Relaxed point defects in SrPd (Cmcm)

Each is one defect in a periodic cell, named by the atoms that it adds and removes. Nearby atoms may have rearranged, and its site needn't be the most stable one. Unless it was free, the lattice is the bulk crystal's, which may come from another functional.

One interstitial H atom (HPd4Sr4), relaxed in r2SCAN with the lattice free:
9
Lattice="4.285 -0.0214 4.4733 -4.2808 -0.0208 4.4694 -6.424 -5.8317 0.0222" pbc="T T T"
Pd -8.545 -5.157 3.337
Pd -4.281 -5.116 3.271
Sr -4.307 -1.771 3.294
Sr 0.05 -1.758 3.264
H -6.427 -2.201 4.633
Sr -2.127 -4.361 5.517
Pd -2.125 -0.998 5.495
Sr -6.414 -4.447 5.561
Pd 2.161 -0.898 5.632
